Relaxed point defects in Er4Zr3O12 (P-1)

Each is one defect in a periodic cell, named by the atoms that it adds and removes. Nearby atoms may have rearranged, and its site needn't be the most stable one. Unless it was free, the lattice is the bulk crystal's, which may come from another functional.

One Zr vacancy (Er16O48Zr11, charge +4), loosely relaxed in HSE06:
75
Lattice="7.3194 -6.2343 0.0047 7.2576 1.2885 -6.2786 10.5214 4.9459 6.2742" pbc="T T T"
O 10.102 -1.534 -5.21
O 7.509 0.411 -4.366
Zr 8.257 -1.613 -4.298
O 15.05 -1.052 -4.033
Er 11.294 -0.194 -3.712
O 10.34 1.773 -3.532
O 11.383 -3.958 -3.426
O 11.95 -2.581 -3.379
O 15.758 -0.643 -2.85
O 8.344 -3.009 -2.773
O 9.425 -0.647 -2.757
O 13.582 3.246 -2.796
Er 8.445 1.376 -2.455
Er 14.722 1.471 -2.434
Er 9.356 -4.864 -2.336
O 14.48 -3.17 -2.265
Zr 11.525 2.906 -2.122
O 12.335 0.899 -1.996
O 18.541 0.935 -1.975
O 5.849 0.686 -1.898
Zr 12.67 -3.513 -1.533
O 9.727 2.821 -1.159
O 15.954 2.899 -1.178
O 10.578 -3.456 -0.907
Er 9.148 -1.683 -0.91
Er 14.355 4.601 -0.917
O 6.902 -1.936 -0.808
O 19.455 -1.851 -0.784
Er 15.406 -1.779 -0.823
O 14.552 0.495 -0.481
O 13.203 -1.914 -0.35
O 8.237 0.467 -0.397
O 20.755 0.496 -0.437
O 1.971 0.401 -0.309
Zr 6.326 -0.139 -0.133
Zr 17.84 6.016 -0.055
Zr 18.767 -0.026 -0.019
Zr 12.578 0.081 -0.017
O 10.626 -0.501 0.289
O 16.845 -0.529 0.339
O 23.16 -0.234 0.426
O 5.659 1.837 0.486
O 4.426 -0.594 0.568
Er 22.022 1.715 0.681
O 18.173 1.846 0.656
O 11.969 1.875 0.729
Er 9.684 1.707 0.808
Er 15.929 1.725 0.776
Er 10.802 -4.762 0.886
O 15.443 -2.853 1.106
O 14.376 3.516 1.079
O 8.781 -2.506 1.295
Zr 13.576 -2.825 1.931
O 19.09 -0.877 1.934
O 6.874 -1.236 1.984
O 12.784 -0.845 1.964
Zr 12.561 3.401 2.052
Er 16.659 -1.358 2.404
Er 10.592 -1.249 2.377
Er 15.646 4.914 2.397
O 11.448 -3.278 2.516
O 16.703 3.062 2.547
O 9.362 0.589 2.691
O 15.619 0.622 2.662
O 10.472 3.023 2.658
O 14.745 -1.872 3.471
O 13.758 4.485 3.538
O 12.659 2.021 3.631
Er 13.711 0.081 3.767
Zr 16.801 1.637 4.063
Zr 10.533 1.588 4.152
O 17.59 -0.285 4.489
O 15.034 1.546 5.147
Er 13.488 3.26 5.398
O 11.172 3.003 5.616
